Relaxed crystal structures

PrPt2B (P6222), relaxed in r2SCAN:
{"group": "P6_222", "cell": {"a": 5.484, "c": 8.006}, "sites": [["Pr", "3c", 0.5, 0, 0], ["Pt", "6i", 0.1541, 0.3082, 0], ["B", "3d", 0.5, 0, 0.5]]}

PrPt6B2 (R-3m), relaxed in r2SCAN:
{"group": "R-3m", "cell": {"a": 5.627, "c": 15.401}, "sites": [["Pr", "3a", 0, 0, 0], ["Pt", "18h", 0.5002, 0.4998, 0.0931], ["B", "6c", 0, 0, 0.3331]]}

YPt6B2 (R-3m), relaxed in r2SCAN:
{"group": "R-3m", "cell": {"a": 5.56, "c": 15.444}, "sites": [["Y", "3a", 0, 0, 0], ["Pt", "18h", 0.5001, 0.4999, 0.0928], ["B", "6c", 0, 0, 0.3332]]}

ThPt6B2 (R-3m), relaxed in r2SCAN:
{"group": "R-3m", "cell": {"a": 5.592, "c": 15.588}, "sites": [["Th", "3a", 0, 0, 0], ["Pt", "18h", 0.5002, 0.4998, 0.0934], ["B", "6c", 0, 0, 0.3322]]}

Pt6B2Bi (R-3m), relaxed in r2SCAN:
{"group": "R-3m", "cell": {"a": 5.634, "c": 15.304}, "sites": [["Bi", "3a", 0, 0, 0], ["Pt", "18h", 0.4993, 0.5007, 0.0928], ["B", "6c", 0, 0, 0.3326]]}

PaPt6B2 (R-3m), relaxed in r2SCAN:
{"group": "R-3m", "cell": {"a": 5.565, "c": 15.491}, "sites": [["Pa", "3a", 0, 0, 0], ["Pt", "18h", 0.5001, 0.4999, 0.093], ["B", "6c", 0, 0, 0.3324]]}

ThPt6B2 (C2/m), relaxed in r2SCAN:
{"group": "C2/m", "cell": {"a": 9.671, "b": 5.603, "c": 5.526, "beta": 108.5}, "sites": [["Th", "2a", 0, 0, 0], ["Pt", "4i", 0.5492, 0, 0.2723], ["Pt", "8j", 0.2998, 0.2479, 0.2809], ["B", "4i", 0.3306, 0, -0.0025]]}

LaPt6B2 (C2/m), relaxed in r2SCAN:
{"group": "C2/m", "cell": {"a": 9.715, "b": 5.665, "c": 5.469, "beta": 107.59}, "sites": [["La", "2a", 0, 0, 0], ["Pt", "4i", 0.5429, 0, 0.2735], ["Pt", "8j", 0.2922, 0.2474, 0.2781], ["B", "4i", 0.3308, 0, -0.0027]]}

ThPt6B2 (P6/mmm), relaxed in r2SCAN:
{"group": "P6/mmm", "cell": {"a": 5.589, "c": 5.578}, "sites": [["Th", "1a", 0, 0, 0], ["Pt", "6i", 0.5, 0, 0.2479], ["B", "2d", "1/3", "2/3", 0.5]]}

ThPt6B2 (P-6m2), relaxed in r2SCAN:
{"group": "P-6m2", "cell": {"a": 5.562, "c": 5.653}, "sites": [["Th", "1a", 0, 0, 0], ["Pt", "6n", 0.4991, 0.5009, 0.257], ["B", "1c", "1/3", "2/3", 0], ["B", "1f", "2/3", "1/3", 0.5]]}
